Relaxed structures from a DFT study of CO2 adsorbed on Ru(0001) precovered with 11.8 O per nm²

They can include metastable forms and reference structures, such as a clean host or a free molecule. Learned potentials proposed many of the starting structures, and made any amorphous part.

A slab (CO14Ru64), relaxed in rev-vdW-DF2 with the first 32 atoms held:
79
Lattice="10.8425 0 0 -5.4212 9.3898 0 0 0 25" pbc="T T F"
Ru 0 1.565 6
Ru 2.711 1.565 6
Ru 5.421 1.565 6
Ru 8.132 1.565 6
Ru -1.355 3.912 6
Ru 1.355 3.912 6
Ru 4.066 3.912 6
Ru 6.777 3.912 6
Ru -2.711 6.26 6
Ru 0 6.26 6
Ru 2.711 6.26 6
Ru 5.421 6.26 6
Ru -4.066 8.607 6
Ru -1.355 8.607 6
Ru 1.355 8.607 6
Ru 4.066 8.607 6
Ru 1.355 0.783 8.138
Ru 4.066 0.783 8.138
Ru 6.777 0.783 8.138
Ru 9.487 0.783 8.138
Ru 0 3.13 8.138
Ru 2.711 3.13 8.138
Ru 5.421 3.13 8.138
Ru 8.132 3.13 8.138
Ru -1.355 5.477 8.138
Ru 1.355 5.477 8.138
Ru 4.066 5.477 8.138
Ru 6.777 5.477 8.138
Ru -2.711 7.825 8.138
Ru 0 7.825 8.138
Ru 2.711 7.825 8.138
Ru 5.421 7.825 8.138
Ru -0.008 1.584 10.258
Ru 2.704 1.569 10.313
Ru 5.413 1.584 10.258
Ru 8.126 1.569 10.313
Ru -1.341 3.904 10.256
Ru 1.335 3.91 10.258
Ru 4.08 3.904 10.255
Ru 6.756 3.91 10.258
Ru -2.719 6.279 10.258
Ru -0.006 6.264 10.313
Ru 2.703 6.279 10.258
Ru 5.415 6.264 10.312
Ru -4.052 8.599 10.256
Ru -1.376 8.605 10.258
Ru 1.37 8.599 10.256
Ru 4.045 8.605 10.259
Ru 1.374 0.79 12.427
Ru 4.045 0.795 12.431
Ru 6.795 0.791 12.427
Ru 9.466 0.794 12.431
Ru 2.712 3.11 12.427
Ru 8.135 3.109 12.427
Ru -1.337 5.485 12.426
Ru 1.334 5.489 12.43
Ru 4.084 5.486 12.423
Ru 6.756 5.49 12.426
Ru 0.002 7.805 12.427
Ru 5.423 7.804 12.427
Ru -0.004 3.132 12.462
Ru 5.418 3.131 12.46
Ru -2.714 7.827 12.462
Ru 2.707 7.827 12.462
O 0.002 1.555 13.659
O 5.424 1.556 13.658
O -1.363 3.916 13.665
O 1.365 3.915 13.659
O 4.059 3.918 13.665
O 6.786 3.916 13.658
O -2.708 6.249 13.656
O 2.712 6.249 13.657
O -4.074 8.612 13.664
O -1.346 8.61 13.658
O 1.348 8.612 13.665
O 4.076 8.61 13.657
O 5.432 6 15.66
C 5.433 4.945 16.169
O 5.435 3.896 16.681

A slab (CO14Ru64), relaxed in rev-vdW-DF2 with the first 32 atoms held:
79
Lattice="10.8425 0 0 -5.4212 9.3898 0 0 0 25" pbc="T T F"
Ru 0 1.565 6
Ru 2.711 1.565 6
Ru 5.421 1.565 6
Ru 8.132 1.565 6
Ru -1.355 3.912 6
Ru 1.355 3.912 6
Ru 4.066 3.912 6
Ru 6.777 3.912 6
Ru -2.711 6.26 6
Ru 0 6.26 6
Ru 2.711 6.26 6
Ru 5.421 6.26 6
Ru -4.066 8.607 6
Ru -1.355 8.607 6
Ru 1.355 8.607 6
Ru 4.066 8.607 6
Ru 1.355 0.783 8.138
Ru 4.066 0.783 8.138
Ru 6.777 0.783 8.138
Ru 9.487 0.783 8.138
Ru 0 3.13 8.138
Ru 2.711 3.13 8.138
Ru 5.421 3.13 8.138
Ru 8.132 3.13 8.138
Ru -1.355 5.477 8.138
Ru 1.355 5.477 8.138
Ru 4.066 5.477 8.138
Ru 6.777 5.477 8.138
Ru -2.711 7.825 8.138
Ru 0 7.825 8.138
Ru 2.711 7.825 8.138
Ru 5.421 7.825 8.138
Ru -0.008 1.584 10.258
Ru 2.704 1.567 10.312
Ru 5.413 1.584 10.258
Ru 8.126 1.569 10.313
Ru -1.341 3.904 10.255
Ru 1.334 3.91 10.257
Ru 4.081 3.905 10.255
Ru 6.756 3.91 10.258
Ru -2.719 6.279 10.258
Ru -0.006 6.263 10.313
Ru 2.703 6.279 10.258
Ru 5.415 6.263 10.313
Ru -4.052 8.599 10.256
Ru -1.376 8.605 10.259
Ru 1.37 8.599 10.256
Ru 4.045 8.605 10.258
Ru 1.374 0.791 12.427
Ru 4.044 0.795 12.431
Ru 6.795 0.79 12.427
Ru 9.466 0.794 12.431
Ru 2.713 3.11 12.418
Ru 8.134 3.11 12.427
Ru -1.337 5.485 12.427
Ru 1.334 5.49 12.431
Ru 4.084 5.486 12.427
Ru 6.755 5.489 12.431
Ru 0.002 7.805 12.427
Ru 5.423 7.805 12.427
Ru -0.004 3.131 12.461
Ru 5.418 3.131 12.461
Ru -2.714 7.827 12.462
Ru 2.707 7.827 12.462
O 0.002 1.555 13.658
O 5.424 1.556 13.658
O -1.362 3.916 13.665
O 1.366 3.913 13.658
O 4.057 3.915 13.664
O 6.786 3.914 13.658
O -2.708 6.25 13.658
O 2.713 6.25 13.658
O -4.074 8.611 13.663
O -1.345 8.61 13.657
O 1.348 8.612 13.665
O 4.075 8.61 13.658
O 2.721 1.766 15.647
C 2.726 2.811 16.179
O 2.73 3.849 16.712

A slab (CO14Ru64), relaxed in rev-vdW-DF2 with the first 32 atoms held:
79
Lattice="10.8425 0 0 -5.4212 9.3898 0 0 0 25" pbc="T T F"
Ru 0 1.565 6
Ru 2.711 1.565 6
Ru 5.421 1.565 6
Ru 8.132 1.565 6
Ru -1.355 3.912 6
Ru 1.355 3.912 6
Ru 4.066 3.912 6
Ru 6.777 3.912 6
Ru -2.711 6.26 6
Ru 0 6.26 6
Ru 2.711 6.26 6
Ru 5.421 6.26 6
Ru -4.066 8.607 6
Ru -1.355 8.607 6
Ru 1.355 8.607 6
Ru 4.066 8.607 6
Ru 1.355 0.783 8.138
Ru 4.066 0.783 8.138
Ru 6.777 0.783 8.138
Ru 9.487 0.783 8.138
Ru 0 3.13 8.138
Ru 2.711 3.13 8.138
Ru 5.421 3.13 8.138
Ru 8.132 3.13 8.138
Ru -1.355 5.477 8.138
Ru 1.355 5.477 8.138
Ru 4.066 5.477 8.138
Ru 6.777 5.477 8.138
Ru -2.711 7.825 8.138
Ru 0 7.825 8.138
Ru 2.711 7.825 8.138
Ru 5.421 7.825 8.138
Ru -0.008 1.584 10.258
Ru 2.704 1.568 10.312
Ru 5.413 1.584 10.258
Ru 8.126 1.569 10.313
Ru -1.341 3.904 10.255
Ru 1.334 3.911 10.257
Ru 4.081 3.905 10.255
Ru 6.756 3.91 10.258
Ru -2.719 6.279 10.258
Ru -0.006 6.264 10.313
Ru 2.703 6.279 10.258
Ru 5.415 6.264 10.313
Ru -4.052 8.599 10.256
Ru -1.376 8.605 10.259
Ru 1.369 8.599 10.256
Ru 4.045 8.605 10.258
Ru 1.374 0.791 12.427
Ru 4.044 0.795 12.431
Ru 6.795 0.791 12.427
Ru 9.466 0.795 12.431
Ru 2.713 3.11 12.418
Ru 8.134 3.11 12.427
Ru -1.337 5.485 12.427
Ru 1.334 5.491 12.431
Ru 4.084 5.487 12.427
Ru 6.755 5.489 12.431
Ru 0.002 7.805 12.427
Ru 5.423 7.805 12.427
Ru -0.004 3.131 12.461
Ru 5.418 3.132 12.461
Ru -2.714 7.827 12.462
Ru 2.707 7.827 12.462
O 0.002 1.556 13.658
O 5.424 1.556 13.658
O -1.362 3.916 13.665
O 1.366 3.914 13.657
O 4.057 3.916 13.664
O 6.786 3.914 13.658
O -2.708 6.25 13.658
O 2.713 6.25 13.658
O -4.074 8.612 13.664
O -1.345 8.61 13.657
O 1.348 8.612 13.665
O 4.075 8.611 13.658
O 2.71 1.836 15.685
C 2.703 2.895 16.185
O 2.696 3.949 16.687

A slab (CO14Ru64), relaxed in rev-vdW-DF2 with the first 32 atoms held:
79
Lattice="10.8425 0 0 -5.4212 9.3898 0 0 0 25" pbc="T T F"
Ru 0 1.565 6
Ru 2.711 1.565 6
Ru 5.421 1.565 6
Ru 8.132 1.565 6
Ru -1.355 3.912 6
Ru 1.355 3.912 6
Ru 4.066 3.912 6
Ru 6.777 3.912 6
Ru -2.711 6.26 6
Ru 0 6.26 6
Ru 2.711 6.26 6
Ru 5.421 6.26 6
Ru -4.066 8.607 6
Ru -1.355 8.607 6
Ru 1.355 8.607 6
Ru 4.066 8.607 6
Ru 1.355 0.783 8.138
Ru 4.066 0.783 8.138
Ru 6.777 0.783 8.138
Ru 9.487 0.783 8.138
Ru 0 3.13 8.138
Ru 2.711 3.13 8.138
Ru 5.421 3.13 8.138
Ru 8.132 3.13 8.138
Ru -1.355 5.477 8.138
Ru 1.355 5.477 8.138
Ru 4.066 5.477 8.138
Ru 6.777 5.477 8.138
Ru -2.711 7.825 8.138
Ru 0 7.825 8.138
Ru 2.711 7.825 8.138
Ru 5.421 7.825 8.138
Ru -0.008 1.584 10.258
Ru 2.704 1.569 10.314
Ru 5.413 1.584 10.258
Ru 8.126 1.569 10.313
Ru -1.341 3.904 10.255
Ru 1.335 3.91 10.258
Ru 4.08 3.904 10.256
Ru 6.756 3.91 10.258
Ru -2.719 6.279 10.258
Ru -0.006 6.264 10.312
Ru 2.703 6.279 10.258
Ru 5.415 6.264 10.313
Ru -4.052 8.599 10.256
Ru -1.376 8.605 10.258
Ru 1.37 8.599 10.256
Ru 4.045 8.605 10.258
Ru 1.373 0.791 12.427
Ru 4.045 0.795 12.431
Ru 6.795 0.791 12.427
Ru 9.466 0.795 12.431
Ru 2.713 3.11 12.427
Ru 8.134 3.11 12.427
Ru -1.337 5.487 12.423
Ru 1.334 5.491 12.426
Ru 4.085 5.485 12.426
Ru 6.755 5.489 12.43
Ru 0.002 7.805 12.427
Ru 5.423 7.805 12.427
Ru -0.004 3.132 12.461
Ru 5.418 3.132 12.462
Ru -2.714 7.827 12.462
Ru 2.707 7.827 12.462
O 0.002 1.557 13.658
O 5.424 1.555 13.659
O -1.363 3.918 13.666
O 1.364 3.917 13.659
O 4.058 3.917 13.665
O 6.786 3.915 13.659
O -2.709 6.249 13.656
O 2.714 6.249 13.656
O -4.074 8.612 13.665
O -1.346 8.611 13.657
O 1.348 8.612 13.664
O 4.076 8.61 13.658
O 0.001 6.051 15.64
C -0.001 5.004 16.167
O -0.003 3.965 16.698
